Relaxed structures from a DFT study of Ru(CO)2 adsorbed on Ru(0001) precovered with 3.9 N per nm²

They can include metastable forms and reference structures, such as a clean host or a free molecule. Learned potentials proposed many of the starting structures, and made any amorphous part.

A slab (C2N4O2Ru65), relaxed in rev-vdW-DF2 with the first 32 atoms held:
73
Lattice="10.8425 0 0 -5.4212 9.3898 0 0 0 25" pbc="T T F"
Ru 0 1.565 6
Ru 2.711 1.565 6
Ru 5.421 1.565 6
Ru 8.132 1.565 6
Ru -1.355 3.912 6
Ru 1.355 3.912 6
Ru 4.066 3.912 6
Ru 6.777 3.912 6
Ru -2.711 6.26 6
Ru 0 6.26 6
Ru 2.711 6.26 6
Ru 5.421 6.26 6
Ru -4.066 8.607 6
Ru -1.355 8.607 6
Ru 1.355 8.607 6
Ru 4.066 8.607 6
Ru 1.355 0.783 8.138
Ru 4.066 0.783 8.138
Ru 6.777 0.783 8.138
Ru 9.487 0.783 8.138
Ru 0 3.13 8.138
Ru 2.711 3.13 8.138
Ru 5.421 3.13 8.138
Ru 8.132 3.13 8.138
Ru -1.355 5.477 8.138
Ru 1.355 5.477 8.138
Ru 4.066 5.477 8.138
Ru 6.777 5.477 8.138
Ru -2.711 7.825 8.138
Ru 0 7.825 8.138
Ru 2.711 7.825 8.138
Ru 5.421 7.825 8.138
Ru -1.358 3.903 10.231
Ru 4.071 3.909 10.24
Ru -4.056 8.602 10.24
Ru 1.363 8.601 10.241
Ru 0.016 1.554 10.279
Ru 2.692 1.579 10.306
Ru 5.438 1.568 10.305
Ru 8.115 1.576 10.3
Ru 1.362 3.899 10.296
Ru 6.785 3.894 10.305
Ru -2.708 6.266 10.294
Ru -0.014 6.272 10.293
Ru 2.73 6.266 10.289
Ru 5.406 6.265 10.302
Ru -1.349 8.593 10.304
Ru 4.068 8.59 10.302
Ru 4.061 0.787 12.323
Ru 9.488 0.789 12.313
Ru 1.315 5.472 12.338
Ru 6.78 5.471 12.32
Ru 1.35 0.836 12.401
Ru 6.783 0.862 12.404
Ru 0.055 3.083 12.379
Ru 2.644 3.102 12.421
Ru 5.495 3.09 12.405
Ru 8.089 3.107 12.421
Ru -1.353 5.542 12.392
Ru 4.061 5.533 12.393
Ru -2.651 7.788 12.397
Ru -0.054 7.806 12.409
Ru 2.767 7.787 12.4
Ru 5.362 7.792 12.401
N 4.09 3.896 13.426
N -4.061 8.596 13.431
N 1.367 8.628 13.43
N -1.326 3.91 13.548
Ru 0.168 4.79 14.604
C 1.855 5.166 15.406
C -0.517 6.249 15.52
O 2.848 5.419 15.935
O -0.942 7.178 16.065

A slab (C2N4O2Ru65), relaxed in rev-vdW-DF2 with the first 32 atoms held:
73
Lattice="10.8425 0 0 -5.4212 9.3898 0 0 0 25" pbc="T T F"
Ru 0 1.565 6
Ru 2.711 1.565 6
Ru 5.421 1.565 6
Ru 8.132 1.565 6
Ru -1.355 3.912 6
Ru 1.355 3.912 6
Ru 4.066 3.912 6
Ru 6.777 3.912 6
Ru -2.711 6.26 6
Ru 0 6.26 6
Ru 2.711 6.26 6
Ru 5.421 6.26 6
Ru -4.066 8.607 6
Ru -1.355 8.607 6
Ru 1.355 8.607 6
Ru 4.066 8.607 6
Ru 1.355 0.783 8.138
Ru 4.066 0.783 8.138
Ru 6.777 0.783 8.138
Ru 9.487 0.783 8.138
Ru 0 3.13 8.138
Ru 2.711 3.13 8.138
Ru 5.421 3.13 8.138
Ru 8.132 3.13 8.138
Ru -1.355 5.477 8.138
Ru 1.355 5.477 8.138
Ru 4.066 5.477 8.138
Ru 6.777 5.477 8.138
Ru -2.711 7.825 8.138
Ru 0 7.825 8.138
Ru 2.711 7.825 8.138
Ru 5.421 7.825 8.138
Ru 2.704 1.566 10.234
Ru -1.361 3.922 10.218
Ru 5.424 6.263 10.235
Ru 1.358 8.608 10.237
Ru 0.015 1.562 10.289
Ru 5.429 1.552 10.293
Ru 8.135 1.561 10.301
Ru 1.374 3.907 10.272
Ru 4.064 3.911 10.306
Ru 6.78 3.922 10.281
Ru -2.701 6.243 10.293
Ru -0.006 6.256 10.304
Ru 2.721 6.267 10.292
Ru -4.07 8.611 10.303
Ru -1.341 8.606 10.29
Ru 4.068 8.587 10.274
Ru 5.481 3.094 12.326
Ru 1.417 5.435 12.332
Ru -2.645 7.784 12.329
Ru 1.298 0.763 12.414
Ru 4.096 0.763 12.39
Ru 6.757 0.843 12.415
Ru 9.551 0.782 12.371
Ru 0.026 3.13 12.357
Ru 8.065 3.1 12.389
Ru 2.702 3.2 12.399
Ru -1.371 5.523 12.431
Ru 3.999 5.451 12.4
Ru 6.812 5.461 12.392
Ru -0.077 7.785 12.406
Ru 2.736 7.812 12.39
Ru 5.408 7.895 12.399
N 2.725 1.567 13.428
N 5.418 6.259 13.42
N 1.332 8.586 13.424
N -1.359 3.868 13.536
Ru 9.508 2.136 14.605
C 10.395 0.683 15.436
C 7.953 1.697 15.525
O 5.511 9.205 15.976
O 6.978 1.417 16.083

A slab (C2N4O2Ru65), relaxed in rev-vdW-DF2 with the first 32 atoms held:
73
Lattice="10.8425 0 0 -5.4212 9.3898 0 0 0 25" pbc="T T F"
Ru 0 1.565 6
Ru 2.711 1.565 6
Ru 5.421 1.565 6
Ru 8.132 1.565 6
Ru -1.355 3.912 6
Ru 1.355 3.912 6
Ru 4.066 3.912 6
Ru 6.777 3.912 6
Ru -2.711 6.26 6
Ru 0 6.26 6
Ru 2.711 6.26 6
Ru 5.421 6.26 6
Ru -4.066 8.607 6
Ru -1.355 8.607 6
Ru 1.355 8.607 6
Ru 4.066 8.607 6
Ru 1.355 0.783 8.138
Ru 4.066 0.783 8.138
Ru 6.777 0.783 8.138
Ru 9.487 0.783 8.138
Ru 0 3.13 8.138
Ru 2.711 3.13 8.138
Ru 5.421 3.13 8.138
Ru 8.132 3.13 8.138
Ru -1.355 5.477 8.138
Ru 1.355 5.477 8.138
Ru 4.066 5.477 8.138
Ru 6.777 5.477 8.138
Ru -2.711 7.825 8.138
Ru 0 7.825 8.138
Ru 2.711 7.825 8.138
Ru 5.421 7.825 8.138
Ru 2.732 1.551 10.242
Ru 2.722 6.248 10.238
Ru -2.701 6.256 10.237
Ru 5.42 1.55 10.255
Ru 0.006 1.568 10.276
Ru 8.137 1.555 10.286
Ru -1.365 3.929 10.259
Ru 1.34 3.925 10.283
Ru 4.071 3.909 10.314
Ru 6.777 3.917 10.298
Ru 5.418 6.245 10.305
Ru 0.009 6.25 10.299
Ru -4.053 8.59 10.262
Ru -1.369 8.633 10.316
Ru 1.372 8.608 10.301
Ru 4.056 8.611 10.28
Ru 8.181 3.104 12.312
Ru -0.006 7.844 12.324
Ru 5.425 7.873 12.315
Ru 1.3 0.717 12.358
Ru 6.855 0.75 12.403
Ru 9.493 0.77 12.36
Ru -0.013 3.175 12.362
Ru 2.66 3.156 12.394
Ru 5.455 3.195 12.405
Ru -1.281 5.44 12.387
Ru 4.122 5.438 12.412
Ru 6.721 5.449 12.395
Ru 1.31 5.458 12.4
Ru -2.714 7.853 12.388
Ru 2.731 7.912 12.402
Ru 4.042 0.756 12.495
N -2.694 6.24 13.421
N 2.713 6.288 13.425
N 5.54 1.599 13.469
N 2.57 1.581 13.563
Ru 0.957 2.329 14.589
C -0.788 2.499 15.308
C 1.503 3.782 15.616
O 9.008 2.627 15.784
O 1.825 4.711 16.225
